Relaxed structures: I-42d CuAlTe2(110) on F-43m InP(110)

1 cell of CuAlTe2(110) on 2 of InP(110), with [1-11] along [1-1-2]; the film is strained by −1.6% and −2.2% in the plane and +1.5% along its normal. The learned potential PET-MAD placed the film on the substrate, for up to three pairs of terminations. DFT then relaxed up to 6 Å on each side of the interface, with the rest of the substrate held and the rest of the film rigid, and the same atoms of each slab alone.

The strained slab of I-42d CuAlTe2(110) alone (9 Al, 9 Cu and 18 Te atoms), relaxed in r2SCAN+rVV10:
36
Lattice="4.162 5.886 0 -4.162 5.886 0 0 0 32" pbc="T T F"
Te 0.133 1.454 6.927
Te 0.065 7.282 7.303
Cu -2.081 8.436 8.014
Al 2.313 8.295 8.123
Cu -0.118 0.432 9.258
Te 2.146 4.53 9.537
Al -0.06 5.94 9.522
Te -2.251 4.537 9.565
Te -0.024 1.563 11.615
Cu -2.097 3.069 11.66
Al 2.118 3.062 11.698
Te 0.045 7.398 11.723
Al 0.006 0.111 13.839
Te -2.041 4.479 13.805
Cu -0.005 6.006 13.848
Te 2.043 4.496 13.878
Te 0.039 1.536 16.04
Al -2.075 3.055 16.007
Cu 2.076 3.062 15.996
Te -0.037 7.439 15.968
Te 2.121 4.479 18.125
Cu -0.005 0.12 18.169
Te -2.119 4.496 18.198
Al 0.006 5.997 18.159
Te -0.042 1.513 20.292
Cu -2.064 3.075 20.337
Al 2.046 3.055 20.307
Te 0.028 7.452 20.371
Te -1.919 4.537 22.434
Te 2.011 4.525 22.452
Al -4.109 5.927 22.484
Cu 0.126 6.337 22.725
Al 1.862 8.303 23.888
Cu -2.07 8.412 23.957
Te -0.065 1.383 24.697
Te -0.118 7.331 25.067
